Relaxed crystal structures

BaLa2S2F4 (I4/mmm), relaxed in r2SCAN:
{"group": "I4/mmm", "cell": {"a": 4.12, "c": 20.344}, "sites": [["Ba", "2a", 0, 0, 0], ["La", "4e", 0, 0, 0.3408], ["S", "4e", 0, 0, 0.1984], ["F", "8g", 0, 0.5, 0.0797]]}

BaLa2Se2F4 (I4/mmm), relaxed in r2SCAN:
{"group": "I4/mmm", "cell": {"a": 4.195, "c": 20.714}, "sites": [["Ba", "2a", 0, 0, 0], ["La", "4e", 0, 0, 0.346], ["Se", "4e", 0, 0, 0.198], ["F", "8g", 0, 0.5, 0.0768]]}

Ba2La2TiTa2O12 (R-3), relaxed in r2SCAN:
{"group": "R-3", "cell": {"a": 5.683, "c": 27.919}, "sites": [["Ba", "6c", 0, 0, 0.1373], ["La", "6c", 0, 0, 0.2873], ["Ti", "3a", 0, 0, 0], ["Ta", "6c", 0, 0, 0.4183], ["O", "18f", 0.4649, 0.4613, 0.1159], ["O", "18f", 0.442, 0.4453, 0.2964]]}

Ba2La2TiNb2O12 (R-3), relaxed in r2SCAN:
{"group": "R-3", "cell": {"a": 5.686, "c": 27.846}, "sites": [["Ba", "6c", 0, 0, 0.1363], ["La", "6c", 0, 0, 0.2889], ["Ti", "3a", 0, 0, 0], ["Nb", "6c", 0, 0, 0.4196], ["O", "18f", 0.4635, 0.4602, 0.1162], ["O", "18f", 0.4391, 0.4412, 0.2963]]}

Ba2La2MgTi3O12 (R-3), relaxed in r2SCAN:
{"group": "R-3", "cell": {"a": 5.636, "c": 27.19}, "sites": [["Ba", "6c", 0, 0, 0.1248], ["La", "6c", 0, 0, 0.3746], ["Mg", "3a", 0, 0, 0], ["Ti", "3b", 0, 0, 0.5], ["Ti", "6c", 0, 0, 0.2528], ["O", "18f", 0.3528, 0.2354, 0.0402], ["O", "18f", 0.3255, 0.182, 0.5432]]}

BaLaTi2O5N (Pmc21), relaxed in r2SCAN:
{"group": "Pmc2_1", "cell": {"a": 7.983, "b": 5.604, "c": 5.606}, "sites": [["Ba", "2b", 0.5, 0.2495, 0.508], ["La", "2a", 0, 0.2505, 0.5222], ["Ti", "4c", 0.2409, 0.2534, 0.0147], ["N", "2a", 0, 0.2799, 0.9976], ["O", "2b", 0.5, 0.236, 0.0035], ["O", "4c", 0.2272, 0.0054, 0.257], ["O", "4c", 0.2505, 0.5062, 0.2455]]}

Ba2La2HfTi3O10N2 (P1), relaxed in r2SCAN:
{"group": "P1", "cell": {"a": 5.716, "b": 5.676, "c": 9.826, "alpha": 89.71, "beta": 73.28, "gamma": 120.19}, "sites": [["Ba", "1a", 0.752, 0.876, 0.372], ["Ba", "1a", 0.2516, 0.1275, 0.6281], ["La", "1a", 0.2617, 0.6372, 0.1194], ["La", "1a", 0.7545, 0.3869, 0.881], ["Hf", "1a", 0.0005, 0.5008, 0.501], ["Ti", "1a", 0.0291, 0.0116, 0.0014], ["Ti", "1a", 0.4977, 0.2513, 0.2405], ["Ti", "1a", 0.4889, 0.7589, 0.7612], ["N", "1a", 0.2703, 0.1824, 0.1132], ["N", "1a", 0.2795, 0.9027, 0.8789], ["O", "1a", 0.6984, 0.0807, 0.1196], ["O", "1a", 0.8022, 0.6212, 0.1219], ["O", "1a", 0.7018, 0.7917, 0.8932], ["O", "1a", 0.1785, 0.3626, 0.8795], ["O", "1a", 0.2642, 0.6419, 0.6279], ["O", "1a", 0.7313, 0.5928, 0.6428], ["O", "1a", 0.7724, 0.1148, 0.6368], ["O", "1a", 0.7571, 0.3575, 0.368], ["O", "1a", 0.2818, 0.3992, 0.3627], ["O", "1a", 0.2402, 0.8829, 0.3656]]}

BaLaTi2O5N (P1), relaxed in r2SCAN:
{"group": "P1", "cell": {"a": 5.674, "b": 5.639, "c": 9.7, "alpha": 89.52, "beta": 73.42, "gamma": 120.42}, "sites": [["Ba", "1a", 0.751, 0.876, 0.374], ["Ba", "1a", 0.2564, 0.1307, 0.6177], ["La", "1a", 0.2567, 0.6355, 0.1235], ["La", "1a", 0.7619, 0.3883, 0.8706], ["Ti", "1a", -0.0016, 0.5046, 0.4978], ["Ti", "1a", 0.0251, 0.012, -0.0028], ["Ti", "1a", 0.4928, 0.2524, 0.2381], ["Ti", "1a", 0.4886, 0.7645, 0.756], ["N", "1a", 0.2722, 0.178, 0.1106], ["N", "1a", 0.2818, 0.8997, 0.8742], ["O", "1a", 0.7096, 0.0852, 0.1131], ["O", "1a", 0.8024, 0.6206, 0.1194], ["O", "1a", 0.7143, 0.7972, 0.8833], ["O", "1a", 0.193, 0.3638, 0.8706], ["O", "1a", 0.2593, 0.6366, 0.621], ["O", "1a", 0.7555, 0.5978, 0.625], ["O", "1a", 0.7781, 0.1267, 0.6279], ["O", "1a", 0.7822, 0.3696, 0.3673], ["O", "1a", 0.283, 0.3948, 0.3623], ["O", "1a", 0.2486, 0.8724, 0.364]]}

Ba4La4AlTi7O21N3 (P1), relaxed in r2SCAN:
{"group": "P1", "cell": {"a": 5.637, "b": 5.623, "c": 19.319, "alpha": 89.41, "beta": 73.84, "gamma": 120.59}, "sites": [["Ba", "1a", 0.751, 0.876, 0.188], ["Ba", "1a", 0.2506, 0.1276, 0.3116], ["Ba", "1a", 0.7562, 0.8765, 0.6829], ["Ba", "1a", 0.2543, 0.128, 0.8077], ["La", "1a", 0.2546, 0.6351, 0.0631], ["La", "1a", 0.7512, 0.3828, 0.4367], ["La", "1a", 0.2541, 0.6283, 0.559], ["La", "1a", 0.7574, 0.385, 0.9373], ["Al", "1a", 0.0038, 1.0024, 0.4961], ["Ti", "1a", 0.0253, 0.0127, 0.9987], ["Ti", "1a", 0.4939, 0.2523, 0.1214], ["Ti", "1a", 0.9928, 0.4986, 0.2518], ["Ti", "1a", 0.4769, 0.7579, 0.382], ["Ti", "1a", 0.5062, 0.2568, 0.6191], ["Ti", "1a", 1.001, 0.5036, 0.749], ["Ti", "1a", 0.488, 0.7621, 0.8776], ["N", "1a", 0.2754, 0.1819, 0.0537], ["N", "1a", 0.2816, 0.8974, 0.9351], ["N", "1a", 0.2811, 0.8964, 0.4394], ["O", "1a", 0.7157, 0.0925, 0.0534], ["O", "1a", 0.8027, 0.6256, 0.0582], ["O", "1a", 0.7183, 0.8001, 0.9384], ["O", "1a", 0.1968, 0.364, 0.9311], ["O", "1a", 0.2648, 0.1713, 0.5543], ["O", "1a", 0.7244, 0.0982, 0.5524], ["O", "1a", 0.79, 0.6273, 0.5567], ["O", "1a", 0.7414, 0.8239, 0.4399], ["O", "1a", 0.2116, 0.3673, 0.4375], ["O", "1a", 0.2538, 0.6344, 0.3111], ["O", "1a", 0.7575, 0.604, 0.3106], ["O", "1a", 0.7747, 0.131, 0.3126], ["O", "1a", 0.7841, 0.3726, 0.1809], ["O", "1a", 0.2836, 0.3944, 0.1806], ["O", "1a", 0.2552, 0.8759, 0.18], ["O", "1a", 0.2581, 0.6358, 0.8056], ["O", "1a", 0.7567, 0.6006, 0.8079], ["O", "1a", 0.7748, 0.1265, 0.8101], ["O", "1a", 0.7671, 0.3627, 0.6785], ["O", "1a", 0.275, 0.3845, 0.678], ["O", "1a", 0.2476, 0.8658, 0.6764]]}
